Relaxed structures: Mo(110) on YOF(0001) (rhombohedral oxyfluoride structure)

The metal film is strained to fit the substrate, and the learned potential PET-MAD placed it. DFT then relaxed the substrate's upper half and the film's two nearest planes, with the rest of the film rigid.

The substrate's slab alone (24 F, 24 O and 24 Y atoms), relaxed in r2SCAN+rVV10:
72
Lattice="5.679 3.2788 0 -5.679 9.8363 0 0 0 31.2981" pbc="T T F"
F 1.892 3.278 5.5
F 5.678 3.277 5.5
F -0.001 6.556 5.5
F 3.785 6.556 5.5
F -1.894 9.835 5.5
F 1.892 9.835 5.5
Y 1.892 1.092 6.562
Y -0.001 4.37 6.562
Y 3.785 4.37 6.562
Y -1.894 7.649 6.562
Y 1.892 7.649 6.562
Y -0.001 10.928 6.562
O -0.001 2.185 7.127
O 3.785 2.185 7.127
O -1.894 5.463 7.127
O 1.892 5.463 7.127
O -3.787 8.742 7.127
O -0.001 8.742 7.127
O 1.893 1.092 8.813
O 0 4.371 8.813
O 3.786 4.371 8.813
O -1.893 7.65 8.813
O 1.893 7.65 8.813
O 0 10.928 8.813
Y 0 2.185 9.375
Y 3.786 2.185 9.375
Y -1.893 5.464 9.375
Y 1.893 5.464 9.375
Y -3.786 8.743 9.375
Y 0 8.743 9.375
F 0 0 10.426
F -1.893 3.279 10.426
F 1.893 3.279 10.426
F -3.786 6.558 10.426
F 0 6.558 10.426
F -1.893 9.836 10.426
F 0 2.186 11.783
F 3.786 2.186 11.783
F -1.893 5.465 11.783
F 1.893 5.465 11.783
F -3.786 8.743 11.783
F 0 8.743 11.783
Y 1.893 3.278 12.832
Y 5.679 3.278 12.832
Y 0 6.557 12.832
Y 3.786 6.557 12.832
Y -1.893 9.836 12.832
Y 1.893 9.836 12.832
O 1.892 1.092 13.394
O -0.001 4.371 13.394
O 3.785 4.371 13.394
O -1.894 7.65 13.394
O 1.892 7.65 13.394
O -0.001 10.929 13.394
O 1.892 3.278 15.077
O 5.678 3.278 15.077
O -0.001 6.556 15.077
O 3.785 6.556 15.077
O -1.894 9.835 15.077
O 1.892 9.835 15.077
Y 1.892 1.092 15.643
Y -0.001 4.371 15.643
Y 3.785 4.371 15.643
Y -1.894 7.649 15.643
Y 1.892 7.649 15.643
Y -0.001 10.928 15.643
F -0.001 2.185 16.704
F 3.785 2.185 16.704
F -1.894 5.464 16.704
F 1.892 5.464 16.704
F -3.787 8.742 16.704
F -0.001 8.742 16.704

The strained film alone (44 Mo atoms), relaxed in r2SCAN+rVV10:
44
Lattice="5.679 3.2788 0 -5.679 9.8363 0 0 0 31.2981" pbc="T T F"
Mo -0.468 1.433 18.972
Mo 3.662 2.625 18.972
Mo 1.081 3.519 18.972
Mo -1.501 4.414 18.972
Mo 2.63 5.606 18.972
Mo 0.048 6.5 18.972
Mo -2.533 7.394 18.972
Mo 1.597 8.586 18.972
Mo -0.984 9.481 18.972
Mo -3.566 10.375 18.972
Mo 0.564 11.567 18.972
Mo 1.596 2.032 21.157
Mo -0.985 2.927 21.157
Mo 3.145 4.119 21.157
Mo 0.564 5.013 21.157
Mo -2.018 5.907 21.157
Mo 2.112 7.1 21.157
Mo -0.469 7.994 21.157
Mo -3.05 8.888 21.157
Mo -5.632 9.782 21.157
Mo 1.08 10.08 21.157
Mo -1.502 10.974 21.157
Mo -0.468 1.438 23.403
Mo 3.662 2.63 23.403
Mo 1.081 3.524 23.403
Mo -1.5 4.418 23.403
Mo 2.63 5.611 23.403
Mo 0.049 6.505 23.403
Mo -2.533 7.399 23.403
Mo 1.597 8.591 23.403
Mo -0.984 9.485 23.403
Mo -3.565 10.38 23.403
Mo 0.565 11.572 23.403
Mo 1.597 2.034 25.625
Mo -0.984 2.928 25.625
Mo 3.146 4.12 25.625
Mo 0.565 5.014 25.625
Mo -2.017 5.909 25.625
Mo 2.114 7.101 25.625
Mo -0.468 7.995 25.625
Mo -3.049 8.889 25.625
Mo -5.631 9.784 25.625
Mo 1.081 10.082 25.625
Mo -1.5 10.976 25.625
